Relaxed structures from a DFT study of interstitial H near the interface of Hf0.5Zr0.5O2/SiO2 on Si(001)

They can include metastable forms and reference structures, such as a clean host or a free molecule. Learned potentials proposed many of the starting structures, and made any amorphous part.

A periodic cell (H5Hf17O130Si122Zr16, charge +1), relaxed in r2SCAN:
290
Lattice="10.8885 0 0 0 10.8885 0 1.0861 -0.355 38.0228" pbc="T T T"
O 2.872 2.735 0.109
O 8.32 8.096 0.162
Si 4.048 3.861 0.29
Si 9.456 9.26 0.266
Si 1.614 1.738 0.416
Si 2.008 7.048 0.395
Si 4.107 9.381 0.412
Si 7.199 6.963 0.494
Si 7.512 1.788 0.579
Si 9.188 3.564 0.6
Si 0.243 8.149 1.546
Si 2.838 0.051 1.609
Si 8.488 0.011 1.719
Si 5.681 2.781 1.658
Si 3.038 5.461 1.728
Si 5.638 8.193 1.74
Si 0.114 2.761 1.849
Si 8.317 5.378 1.786
Si 4.277 1.377 2.978
Si 9.787 6.791 2.997
Si 1.537 9.534 2.998
Si 1.567 4.156 3.074
Si 4.352 6.804 3.133
Si 7.038 9.567 3.05
Si 9.795 1.291 3.192
Si 6.938 4.104 3.16
Si 5.636 0.027 4.386
Si 2.935 2.738 4.38
Si 8.36 2.705 4.44
Si 0.22 5.491 4.442
Si 2.92 8.191 4.387
Si 8.41 8.164 4.372
Si 5.656 5.467 4.537
Si 0.266 10.837 4.497
Si 1.614 1.373 5.794
Si 6.99 1.364 5.784
Si 4.26 4.082 5.804
Si 9.741 4.092 5.778
Si 1.575 6.847 5.784
Si 7.066 6.837 5.811
Si 4.291 9.544 5.768
Si 9.742 9.498 5.798
Si 8.37 -0.002 7.118
Si 0.223 2.731 7.138
Si 5.646 2.732 7.142
Si 2.918 5.474 7.138
Si 5.669 8.193 7.143
Si 2.96 0.02 7.166
Si 8.402 5.451 7.169
Si 0.213 8.161 7.168
Si 4.323 1.382 8.53
Si 9.724 1.363 8.482
Si 1.57 4.118 8.499
Si 7.007 4.085 8.504
Si 4.301 6.811 8.498
Si 9.753 6.81 8.544
Si 1.577 9.531 8.506
Si 7.035 9.55 8.511
Si 11.065 -0.017 9.838
Si 2.964 2.788 9.845
Si 5.703 0.029 9.877
Si 8.356 2.71 9.859
Si 5.657 5.449 9.869
Si 11.107 5.447 9.894
Si 2.958 8.183 9.864
Si 8.376 8.181 9.887
Si 1.57 1.384 11.084
Si 9.692 4.088 11.206
Si 1.593 6.826 11.229
Si 6.997 6.82 11.232
Si 4.361 9.54 11.206
Si 7.037 1.364 11.297
Si 4.326 4.109 11.283
Si 9.714 9.542 11.278
Si 2.975 0.09 12.414
Si 11.069 2.661 12.446
Si 2.974 5.519 12.616
Si 8.348 5.466 12.588
Si 5.688 8.188 12.641
Si 11.119 8.18 12.592
Si 8.339 -0.032 12.71
Si 5.688 2.734 12.67
Si 1.538 4.046 13.724
Si 1.677 9.614 13.764
Si 4.29 1.315 13.942
Si 9.794 1.332 13.947
Si 9.741 6.822 13.947
Si 7.023 4.127 14.046
Si 4.262 6.925 14.059
Si 7.008 9.49 14.167
Si 2.636 2.522 15.075
Si 10.949 5.19 15.086
Si 0.57 0.195 15.183
Si 8.741 2.98 15.208
Si 3.289 8.777 15.236
Si 5.86 5.776 15.324
Si 5.102 10.406 15.257
Si 8.246 7.856 15.471
O 1.58 1.4 15.635
O 9.859 4.093 15.709
O 7.069 6.773 15.791
H 0.854 5.821 16.165
O 3.078 3.338 16.415
O 8.187 2.21 16.545
O 11.211 10.26 16.589
H 5.376 -0.048 16.658
O 5.114 5.424 16.735
O 2.5 8.653 16.707
O 8.915 8.122 16.963
Si 1.296 9.367 17.549
O 6.489 3.586 17.931
Si 7.869 2.746 18.033
Si 2.601 3.396 17.956
O 10.031 5.934 17.991
O 1.076 3.99 18.074
Si 5.312 4.673 18.138
Si 9.792 7.526 18.197
O 11.232 8.259 18.25
O 9.234 3.495 18.541
O 2.678 1.914 18.579
Si 10.514 4.518 18.631
O 3.829 4.223 18.655
O 1.98 10.264 18.717
O 7.459 1.541 19.007
O 5.926 5.609 19.318
Si 2.072 0.773 19.525
O 9.013 7.754 19.64
O 0.57 1.281 19.908
O 6.655 10.114 20.008
O 10.761 4.786 20.209
Si 7.531 0.581 20.284
O 9.122 0.269 20.48
Si 6.377 5.23 20.823
O 2.94 0.611 20.883
Si 10.394 1.045 21.071
O 7.837 4.605 21.108
Si 9.217 8.027 21.226
Hf 6.003 8.826 21.32
O 5.305 4.176 21.475
O 6.356 6.699 21.536
O 10.396 8.99 21.574
O 7.078 1.244 21.682
O 3.278 5.777 21.713
Zr 9.75 4.5 21.808
O 10.042 2.433 21.913
O 4.153 8.262 21.962
O 7.869 8.605 22.048
O 9.367 6.635 22.112
O 2.862 3.166 22.198
Si 3.91 4.38 22.229
O 1.555 7.691 22.206
O 11.052 0.309 22.367
Si 3.027 7.196 22.426
O 5.428 10.285 22.614
Hf 3.15 1.066 22.781
Zr 0.696 9.249 23.146
O 11.318 4.819 23.178
O 2.591 9.998 23.317
Zr 7.599 6.658 23.352
Hf 6.593 0.867 23.566
O 4.9 1.947 23.612
O 1.61 1.837 23.777
O 3.859 4.6 23.896
O 6.472 5.031 23.863
Hf 10.448 1.57 23.965
O 8.423 1.987 24.036
O 8.873 4.893 23.972
O 3.345 7.204 24.104
O 5.886 7.624 24.107
Hf 1.863 3.845 24.207
Zr 4.446 9.211 24.163
O 11.488 7.856 24.733
O 10.642 -0.23 24.797
Zr 10.447 6.045 24.769
O 8.734 7.483 24.836
O 6.254 10.163 24.941
Zr 7.532 3.632 25.046
Hf 5.041 5.944 25.027
O 3.721 0.338 25.143
O 10.999 3.092 25.301
O 1.401 5.487 25.514
O 6.588 1.694 25.583
Zr 4.548 2.22 25.773
O 2.708 3.036 25.96
O 5.606 4.047 25.982
Hf 2.158 7.329 26.069
O 3.721 8.768 26.099
O 6.713 6.302 26.378
O 3.781 6.05 26.581
O 8.636 9.768 26.583
O 9.788 6.011 26.662
Zr 6.831 -0.238 26.814
Hf 8.312 7.606 26.829
Hf 10.544 10.448 26.835
O 1.47 0.797 26.948
O 1.281 9.131 26.948
O 8.01 3.756 26.968
Zr 3.042 10.48 26.975
O 9.945 1.48 27.118
Hf 0.935 2.733 27.186
O 4.731 0.899 27.422
O 6.553 8.804 27.664
Zr 6.498 4.938 27.921
O 1.867 6.857 28.112
O 9.961 7.94 28.108
O 7.297 1.156 28.249
O 10.404 3.933 28.276
Hf 8.882 2.534 28.425
O 2.245 3.741 28.409
O 4.907 3.665 28.488
Zr 3.344 5.46 28.558
O 8.033 6.161 28.638
Hf 9.975 5.881 28.797
O 5.205 6.401 28.941
O 10.612 10.342 28.946
O 2.784 9.706 28.98
Zr 11.716 8.521 29.064
Zr 5.614 1.907 29.259
O 0.876 1.875 29.474
O 7.301 3.487 29.485
Hf 5.758 8.317 29.475
O 5.436 10.462 29.737
O 3.748 1.515 29.98
O 11.052 6.941 30.215
Hf 2.34 2.949 30.302
O 9.208 1.891 30.374
O 2.901 5.088 30.463
O 7.291 8.015 30.57
Hf 3.639 10.369 30.607
Zr 10.914 0.463 30.687
O 9.506 4.686 30.842
O 4.417 8.471 31.002
O 0.896 9.371 30.998
H 7.28 5.797 31.22
O 5.865 2.596 31.344
Zr 7.993 3.142 31.456
O 1.984 0.882 31.685
O 1.02 3.696 31.738
O 7.086 5.241 31.995
Si 10.552 4.519 32.055
Si 7.693 8.435 32.079
O 3.482 3.372 32.181
Hf 11.149 7.872 32.246
O 9.15 7.868 32.325
O 7.481 10.006 32.311
O 9.894 0.145 32.411
O 2.368 7.225 32.353
Si 4.838 2.628 32.613
Zr 2.477 5.181 32.565
O 7.786 1.699 32.749
O 11.195 5.824 32.736
O 3.217 9.866 32.784
Si 8.412 0.244 33.038
O 4.304 1.128 32.969
O 6.504 7.714 33.019
Si 2.778 0.511 33.079
O 4.747 5.992 33.067
Hf 4.003 7.995 33.076
O 9.723 3.602 33.152
Si 6.355 6.074 33.259
O 5.475 3.37 33.921
O 11.188 8.729 34.023
O 1.953 0.797 34.395
O 2.442 5.228 34.518
O 7.252 5.735 34.545
O 8.217 0.031 34.642
Si 9.994 3.419 34.821
O 3.384 7.644 34.921
O 11.53 2.891 35.119
O 8.812 2.466 35.322
O 9.253 7.451 35.3
O 3.506 2.577 35.377
O 9.659 4.889 35.386
Si 1.982 1.976 35.524
Si 5.132 2.837 35.461
Si 10.741 8.147 35.457
O 6.202 1.595 35.584
Si 8.516 6.037 35.574
Si 2.426 6.472 35.56
Si 7.803 1.229 35.659
O 11.8 6.979 35.817
O 5.461 3.837 36.699
O 10.792 9.234 36.682
O 1.889 1.289 36.98
O 2.861 5.895 37.006
O 7.852 5.997 37.044
O 8.143 0.778 37.154
H 5.838 9.59 37.217
H 10.753 3.612 37.284
O 4.111 7.888 37.954

A periodic cell (H5Hf17O130Si122Zr16, net moment 1 μB), relaxed in r2SCAN:
290
Lattice="10.8885 0 0 0 10.8885 0 1.0861 -0.355 38.0228" pbc="T T T"
O 2.855 2.728 0.144
O 8.305 8.093 0.178
Si 9.436 9.264 0.227
Si 4.031 3.857 0.291
Si 1.597 1.728 0.427
Si 1.98 7.063 0.385
Si 4.099 9.381 0.421
Si 7.193 6.956 0.518
Si 7.502 1.805 0.591
Si 9.179 3.58 0.617
Si 0.224 8.168 1.539
Si 2.828 0.049 1.621
Si 8.479 0.014 1.709
Si 5.667 2.79 1.669
Si 3.016 5.468 1.714
Si 8.31 5.383 1.818
Si 5.627 8.193 1.751
Si 0.102 2.762 1.858
Si 4.269 1.379 2.986
Si 9.783 6.804 3.005
Si 1.521 9.537 3.005
Si 1.558 4.16 3.074
Si 4.332 6.802 3.132
Si 7.031 9.573 3.051
Si 9.78 1.289 3.194
Si 6.923 4.106 3.176
Si 5.628 0.028 4.392
Si 2.924 2.741 4.384
Si 8.347 2.701 4.447
Si 0.213 5.494 4.446
Si 2.904 8.19 4.391
Si 8.399 8.169 4.379
Si 5.637 5.471 4.545
Si 0.252 10.84 4.503
Si 1.602 1.376 5.799
Si 6.978 1.362 5.794
Si 4.246 4.082 5.813
Si 9.73 4.093 5.78
Si 1.565 6.846 5.794
Si 7.052 6.84 5.815
Si 4.28 9.543 5.77
Si 9.731 9.5 5.806
Si 8.358 -0.003 7.128
Si 0.21 2.732 7.143
Si 5.633 2.731 7.15
Si 2.906 5.473 7.148
Si 5.656 8.194 7.149
Si 2.948 0.02 7.169
Si 8.389 5.45 7.171
Si 11.089 8.16 7.175
Si 4.311 1.38 8.537
Si 9.713 1.363 8.489
Si 1.557 4.117 8.507
Si 6.996 4.084 8.511
Si 4.291 6.81 8.506
Si 1.566 9.53 8.511
Si 7.023 9.548 8.519
Si 9.739 6.807 8.55
Si 11.053 -0.019 9.844
Si 5.689 0.027 9.886
Si 8.344 2.708 9.867
Si 2.951 2.785 9.853
Si 5.646 5.447 9.877
Si 11.093 5.444 9.902
Si 2.947 8.181 9.871
Si 8.363 8.177 9.894
Si 1.558 1.38 11.092
Si 9.68 4.083 11.216
Si 1.581 6.823 11.235
Si 6.986 6.816 11.242
Si 4.349 9.537 11.215
Si 7.025 1.361 11.305
Si 4.315 4.106 11.29
Si 9.703 9.538 11.285
Si 2.962 0.085 12.424
Si 11.057 2.654 12.455
Si 2.962 5.517 12.623
Si 8.335 5.461 12.598
Si 11.107 8.176 12.599
Si 8.327 -0.037 12.717
Si 5.676 2.731 12.678
Si 5.677 8.184 12.65
Si 1.529 4.041 13.729
Si 1.664 9.608 13.774
Si 4.278 1.31 13.951
Si 9.782 1.324 13.955
Si 9.731 6.815 13.953
Si 7.008 4.122 14.056
Si 4.25 6.922 14.068
Si 6.999 9.482 14.177
Si 2.626 2.519 15.087
Si 10.94 5.184 15.094
Si 0.557 0.185 15.197
Si 8.726 2.97 15.215
Si 3.275 8.773 15.249
Si 5.843 5.77 15.338
Si 5.092 10.401 15.265
Si 8.24 7.847 15.483
O 1.566 1.395 15.629
O 9.846 4.085 15.697
O 7.057 6.767 15.787
H 0.851 5.813 16.168
O 3.063 3.332 16.422
O 8.172 2.197 16.543
O 11.207 10.254 16.601
H 5.368 -0.05 16.664
O 5.092 5.429 16.742
O 2.488 8.649 16.714
O 8.915 8.107 16.964
Si 1.289 9.363 17.574
O 6.485 3.596 17.902
Si 7.853 2.739 18.038
Si 2.591 3.378 17.973
O 10.033 5.917 17.977
O 1.066 3.974 18.08
Si 5.302 4.671 18.148
Si 9.786 7.505 18.209
O 11.223 8.247 18.251
O 9.227 3.481 18.525
O 2.681 1.893 18.577
Si 10.505 4.506 18.649
O 3.822 4.211 18.656
O 1.983 10.256 18.73
O 7.417 1.537 18.996
O 5.915 5.605 19.319
Si 2.09 0.763 19.558
O 8.994 7.722 19.635
O 0.588 1.276 19.921
O 6.657 10.09 19.976
O 10.742 4.783 20.215
Si 7.534 0.554 20.262
O 9.137 0.264 20.39
Si 6.376 5.225 20.829
O 2.964 0.605 20.9
Si 10.379 1.034 21.056
O 7.832 4.588 21.077
Si 9.209 8.009 21.227
Hf 6 8.826 21.324
O 5.309 4.169 21.478
O 6.363 6.691 21.539
O 10.409 8.962 21.522
O 7.123 1.204 21.67
O 3.285 5.757 21.731
Zr 9.729 4.484 21.83
O 10.022 2.424 21.883
O 4.151 8.243 21.942
O 7.872 8.607 22.04
O 9.352 6.623 22.116
O 2.876 3.157 22.214
O 1.553 7.669 22.191
Si 3.926 4.368 22.26
O 10.985 0.284 22.363
Si 3.027 7.184 22.428
O 5.429 10.279 22.591
Hf 3.186 1.059 22.824
Zr 0.69 9.236 23.124
O 11.304 4.807 23.162
O 2.568 9.98 23.283
Zr 7.582 6.65 23.373
Hf 6.608 0.86 23.562
O 4.956 1.97 23.568
O 1.594 1.82 23.756
O 3.867 4.589 23.922
O 6.458 5.021 23.893
Hf 10.435 1.565 23.96
O 8.421 1.997 24.028
O 8.856 4.885 23.967
O 3.336 7.203 24.101
O 5.878 7.611 24.112
Hf 1.86 3.835 24.2
Zr 4.435 9.212 24.161
Zr 10.441 6.043 24.75
O 11.47 7.864 24.712
O 10.631 -0.229 24.795
O 8.723 7.484 24.833
O 6.276 10.154 24.915
O 3.758 0.322 25.024
Zr 7.498 3.616 25.082
Hf 5.041 5.941 25.07
O 10.983 3.097 25.284
O 1.393 5.506 25.483
O 6.597 1.69 25.581
Zr 4.5 2.188 25.762
O 2.661 3.07 25.956
O 5.595 4.07 26.069
Hf 2.139 7.353 26.059
O 3.718 8.773 26.08
O 6.7 6.32 26.407
O 9.796 6.021 26.646
O 3.744 6.076 26.594
O 8.634 9.767 26.589
Zr 6.814 -0.206 26.796
Hf 8.303 7.622 26.828
Hf 10.535 10.46 26.824
O 1.45 0.81 26.941
O 1.265 9.142 26.935
Zr 3.076 10.543 26.932
O 8.012 3.764 26.991
O 9.94 1.492 27.12
Hf 0.93 2.746 27.166
O 4.834 0.804 27.433
O 6.535 8.826 27.657
Zr 6.495 4.929 27.963
O 1.801 6.837 28.107
O 9.968 7.958 28.092
O 7.339 1.134 28.277
O 10.412 3.945 28.282
O 2.243 3.773 28.391
Hf 8.893 2.532 28.456
O 4.88 3.709 28.609
Zr 3.347 5.482 28.556
O 8.064 6.17 28.626
Hf 9.997 5.896 28.753
O 5.192 6.437 28.934
O 2.822 9.652 28.932
Zr 0.845 8.549 29.023
O 10.622 10.352 28.964
Zr 5.618 1.857 29.235
Hf 5.739 8.353 29.446
O 0.927 1.88 29.453
O 7.304 3.465 29.498
O 5.418 10.46 29.809
O 3.722 1.471 29.927
O 11.008 7.004 30.243
Hf 2.386 2.962 30.253
O 9.286 1.919 30.383
O 2.852 5.127 30.473
O 7.329 8.141 30.498
Hf 3.573 10.345 30.592
Zr 10.917 0.524 30.663
O 9.538 4.72 30.88
O 4.407 8.455 31.02
O 1.016 9.369 30.979
O 5.862 2.484 31.342
Zr 7.923 3.213 31.486
O 2.014 0.844 31.698
O 1.065 3.621 31.744
H 8.979 6.635 31.741
Si 7.627 8.319 32.049
O 3.526 3.344 32.138
Si 10.607 4.456 32.053
O 7.096 4.976 32.171
O 9.061 7.475 32.241
Hf 11.345 7.831 32.177
O 9.969 0.141 32.425
O 2.398 7.215 32.373
O 7.67 9.835 32.48
Si 4.854 2.573 32.609
Zr 2.545 5.129 32.565
O 7.81 1.642 32.717
O 11.26 5.783 32.7
O 3.224 9.822 32.84
O 6.449 7.575 32.935
O 4.294 1.105 33.035
O 4.697 5.914 33.05
Si 8.498 0.235 33.065
Si 2.777 0.47 33.1
Hf 4.091 7.966 33.056
O 9.781 3.571 33.175
Si 6.332 5.882 33.23
O 5.448 3.329 33.937
O 10.981 8.706 33.92
O 1.929 0.782 34.407
O 2.43 5.204 34.53
O 7.129 5.778 34.645
O 8.291 0.063 34.679
Si 9.988 3.434 34.832
O 3.409 7.624 34.904
O 11.512 2.885 35.18
O 9.168 7.444 35.325
O 3.487 2.55 35.419
O 8.784 2.513 35.357
O 9.621 4.909 35.38
Si 10.657 8.137 35.395
Si 1.961 1.954 35.538
Si 5.114 2.802 35.466
Si 2.409 6.481 35.522
O 6.198 1.571 35.606
Si 8.44 6.02 35.592
Si 7.81 1.248 35.669
O 11.779 7.018 35.708
O 10.745 9.217 36.638
O 5.442 3.811 36.706
O 1.873 1.26 37
O 2.784 5.934 37.003
O 7.843 5.957 37.097
O 8.138 0.797 37.172
H 5.833 9.598 37.232
H 10.741 3.651 37.308
O 4.103 7.892 37.96

A periodic cell (H5Hf17O130Si122Zr16, net moment 1 μB), relaxed in r2SCAN:
290
Lattice="10.8885 0 0 0 10.8885 0 1.0861 -0.355 38.0228" pbc="T T T"
O 2.855 2.717 0.151
O 8.313 8.092 0.195
Si 4.034 3.843 0.294
Si 9.453 9.253 0.252
Si 1.603 1.71 0.44
Si 2.001 7.047 0.378
Si 4.108 9.378 0.429
Si 7.191 6.96 0.514
Si 7.496 1.776 0.597
Si 9.173 3.556 0.624
Si 0.238 8.143 1.542
Si 2.834 0.038 1.634
Si 8.487 0.001 1.724
Si 5.67 2.775 1.674
Si 3.025 5.456 1.72
Si 8.306 5.372 1.807
Si 5.632 8.188 1.761
Si 0.103 2.749 1.863
Si 4.272 1.369 2.995
Si 9.785 6.786 3.002
Si 1.527 9.519 3.009
Si 1.561 4.149 3.076
Si 4.338 6.792 3.138
Si 7.036 9.563 3.061
Si 9.785 1.28 3.204
Si 6.926 4.096 3.175
Si 5.632 0.018 4.399
Si 2.926 2.731 4.388
Si 0.215 5.482 4.447
Si 2.909 8.178 4.397
Si 8.405 8.155 4.38
Si 8.35 2.694 4.451
Si 5.643 5.46 4.547
Si 0.258 10.826 4.506
Si 1.606 1.364 5.801
Si 6.982 1.354 5.797
Si 4.25 4.072 5.815
Si 9.735 4.082 5.784
Si 1.567 6.835 5.795
Si 7.058 6.828 5.817
Si 4.284 9.533 5.774
Si 9.735 9.487 5.808
Si 8.363 -0.013 7.128
Si 0.214 2.72 7.145
Si 2.909 5.463 7.149
Si 2.952 0.01 7.172
Si 5.636 2.722 7.152
Si 8.393 5.44 7.174
Si 0.205 8.149 7.177
Si 5.662 8.183 7.151
Si 4.315 1.372 8.538
Si 9.717 1.352 8.49
Si 1.561 4.106 8.508
Si 7 4.074 8.511
Si 4.295 6.801 8.506
Si 1.57 9.52 8.512
Si 7.027 9.539 8.52
Si 9.744 6.798 8.552
Si 11.058 -0.029 9.844
Si 5.694 0.019 9.885
Si 8.348 2.699 9.866
Si 2.955 2.776 9.854
Si 5.65 5.438 9.876
Si 11.097 5.434 9.902
Si 2.951 8.172 9.87
Si 8.368 8.169 9.894
Si 1.562 1.371 11.092
Si 9.683 4.074 11.214
Si 1.585 6.814 11.234
Si 6.99 6.809 11.24
Si 4.352 9.53 11.213
Si 7.029 1.352 11.304
Si 4.319 4.098 11.289
Si 9.707 9.529 11.285
Si 2.966 0.076 12.422
Si 11.06 2.645 12.453
Si 2.967 5.51 12.62
Si 8.339 5.453 12.595
Si 5.681 8.178 12.646
Si 11.112 8.167 12.599
Si 8.332 -0.045 12.716
Si 5.68 2.723 12.676
Si 1.532 4.033 13.723
Si 1.668 9.6 13.773
Si 4.283 1.303 13.948
Si 9.786 1.316 13.954
Si 9.734 6.807 13.951
Si 7.012 4.117 14.053
Si 4.254 6.918 14.061
Si 7.003 9.475 14.173
Si 2.63 2.512 15.079
Si 10.946 5.176 15.089
Si 0.561 0.178 15.196
Si 8.73 2.964 15.211
Si 3.282 8.769 15.247
Si 5.845 5.767 15.329
Si 5.098 10.395 15.263
Si 8.242 7.84 15.479
O 1.57 1.39 15.625
O 9.854 4.075 15.695
O 7.06 6.76 15.789
H 0.862 5.804 16.159
O 3.066 3.327 16.414
O 8.172 2.196 16.541
O 11.215 10.251 16.603
H 5.374 -0.057 16.662
O 5.08 5.429 16.728
O 2.5 8.648 16.715
O 8.919 8.107 16.959
Si 1.298 9.358 17.573
O 6.49 3.615 17.89
Si 7.85 2.747 18.03
Si 2.591 3.371 17.963
O 10.035 5.911 17.952
O 1.066 3.966 18.072
Si 5.294 4.676 18.134
Si 9.794 7.498 18.197
O 11.234 8.236 18.242
O 9.226 3.48 18.524
O 2.68 1.885 18.566
O 3.82 4.205 18.648
Si 10.506 4.506 18.634
O 1.986 10.248 18.737
O 7.4 1.554 18.993
O 5.895 5.619 19.305
Si 2.091 0.761 19.555
O 9.011 7.705 19.628
O 0.589 1.274 19.917
O 6.646 10.102 19.96
Si 7.531 0.559 20.248
O 10.739 4.797 20.198
O 9.134 0.263 20.357
Si 6.356 5.243 20.812
O 2.964 0.617 20.898
Si 10.365 1.037 21.038
O 7.819 4.621 21.059
Si 9.229 8.014 21.214
Hf 5.994 8.842 21.312
O 5.305 4.18 21.473
O 6.341 6.707 21.525
O 10.426 8.975 21.5
O 7.14 1.204 21.664
O 3.289 5.769 21.748
Zr 9.711 4.475 21.798
O 9.998 2.429 21.852
O 4.14 8.263 21.923
O 7.878 8.603 22.005
O 9.387 6.638 22.127
O 2.877 3.172 22.215
O 1.543 7.666 22.215
Si 3.93 4.378 22.27
O 10.956 0.297 22.358
Si 3.027 7.201 22.431
O 5.441 10.29 22.585
Hf 3.189 1.082 22.821
O 11.293 4.781 23.123
Zr 0.697 9.276 23.111
Zr 7.57 6.662 23.34
O 2.577 9.999 23.27
O 4.969 1.985 23.544
Hf 6.618 0.879 23.556
O 1.582 1.83 23.736
O 3.873 4.585 23.937
O 8.849 4.914 23.937
O 6.448 5.04 23.888
Hf 10.43 1.575 23.961
O 8.421 2.027 24.021
O 3.348 7.224 24.099
O 5.878 7.634 24.096
Hf 1.849 3.841 24.197
Zr 4.439 9.235 24.156
Zr 10.464 6.118 24.608
O 11.474 7.937 24.709
O 10.647 -0.205 24.807
O 8.71 7.547 24.765
O 6.252 10.186 24.916
O 3.739 0.359 25.026
Zr 7.514 3.651 25.078
Hf 5.042 5.97 25.068
O 10.984 3.09 25.292
O 1.387 5.55 25.396
O 6.594 1.724 25.57
Zr 4.501 2.253 25.719
O 2.648 3.086 25.96
O 5.612 4.113 26.075
Hf 2.129 7.373 26.052
O 3.727 8.793 26.076
O 6.716 6.361 26.387
O 9.825 6.077 26.507
O 8.603 9.844 26.52
O 3.732 6.109 26.592
Zr 6.793 -0.16 26.794
Hf 8.299 7.697 26.756
Hf 10.523 10.439 26.841
O 1.451 0.814 26.948
O 1.316 9.176 26.941
Zr 3.073 10.554 26.921
O 8.031 3.791 26.988
O 9.939 1.493 27.162
Hf 0.921 2.736 27.174
O 4.797 0.884 27.41
O 6.557 8.854 27.632
O 10.019 8.093 27.919
Zr 6.538 4.995 27.964
O 1.7 6.784 28.055
O 7.329 1.182 28.274
O 10.418 3.989 28.288
O 2.245 3.766 28.387
Hf 8.889 2.571 28.468
Zr 3.371 5.47 28.547
Hf 10.146 5.993 28.522
O 4.878 3.796 28.594
O 8.181 6.2 28.559
O 5.22 6.472 28.916
Zr 0.858 8.597 29.04
O 2.807 9.679 28.955
O 10.616 10.382 28.976
Zr 5.583 1.915 29.185
Hf 5.783 8.388 29.445
O 0.877 1.901 29.463
O 7.283 3.5 29.5
O 5.423 10.503 29.752
O 3.703 1.512 29.919
O 10.987 7.024 30.154
Hf 2.342 2.976 30.258
O 9.264 2.013 30.43
O 2.837 5.135 30.449
O 7.371 8.171 30.466
Hf 3.613 10.379 30.589
Zr 10.899 0.521 30.697
O 9.477 4.805 31.014
O 4.434 8.496 30.993
O 0.93 9.396 30.998
H 8.979 5.619 31.239
O 5.811 2.493 31.334
Zr 7.827 3.149 31.512
O 1.971 0.874 31.698
O 1.005 3.669 31.724
Si 7.712 8.346 32.031
O 3.484 3.369 32.137
Si 10.609 4.478 32.202
O 7.106 4.965 32.157
Hf 11.168 7.871 32.192
O 2.387 7.235 32.332
O 9.148 7.694 32.266
O 9.871 0.12 32.404
O 7.509 9.888 32.436
Si 4.804 2.589 32.61
Zr 2.554 5.197 32.55
O 7.742 1.643 32.776
O 11.243 5.825 32.768
O 3.205 9.838 32.797
O 6.49 7.577 32.875
O 4.254 1.115 33.013
O 4.718 5.932 33.02
Hf 4.067 7.975 33.022
Si 8.404 0.202 33.064
Si 2.742 0.471 33.091
Si 6.365 5.927 33.197
O 9.777 3.558 33.251
O 5.423 3.32 33.936
O 11.118 8.725 33.984
O 1.91 0.775 34.409
O 2.443 5.204 34.517
O 7.167 5.798 34.613
O 8.255 0.029 34.685
Si 9.981 3.411 34.913
O 3.421 7.623 34.887
O 11.512 2.87 35.224
O 9.231 7.442 35.329
O 3.482 2.53 35.429
O 8.784 2.471 35.407
O 9.613 4.89 35.438
Si 10.72 8.135 35.427
Si 5.107 2.792 35.469
Si 2.441 6.475 35.521
O 6.186 1.559 35.609
Si 1.96 1.931 35.557
Si 8.457 6.042 35.589
Si 7.791 1.211 35.687
O 11.815 6.997 35.775
O 5.441 3.798 36.709
O 10.779 9.216 36.672
O 1.883 1.225 37.012
O 2.852 5.912 36.991
O 7.824 6.001 37.083
O 8.11 0.751 37.191
H 5.844 9.597 37.242
H 10.747 3.627 37.32
O 4.111 7.891 37.968
